Relaxed crystal structures

Cu3(BO3)2 (P-62m), relaxed in r2SCAN+U:
{"group": "P-62m", "cell": {"a": 8.401, "c": 2.883}, "sites": [["Cu", "3f", 0.4188, 0, 0], ["B", "2d", "1/3", "2/3", 0.5], ["O", "6k", 0.4957, 0.1776, 0.5]]}

CuSiO3 (Pmma), relaxed in r2SCAN+U:
{"group": "Pmma", "cell": {"a": 5.445, "b": 5.236, "c": 4.436}, "sites": [["Cu", "2a", 0, 0, 0], ["Si", "2f", 0.25, 0.5, 0.301], ["O", "2d", 0, 0.5, 0.5], ["O", "4k", 0.25, 0.2432, 0.0967]]}

CuSiO3 (P21/m), relaxed in r2SCAN+U:
{"group": "P2_1/m", "cell": {"a": 4.495, "b": 5.405, "c": 5.115, "beta": 96.86}, "sites": [["Cu", "2a", 0, 0, 0], ["Si", "2e", 0.3038, 0.25, 0.5163], ["O", "2d", 0.5, 0, 0.5], ["O", "2e", 0.0398, 0.25, 0.2698], ["O", "2e", 0.1717, 0.25, 0.7979]]}
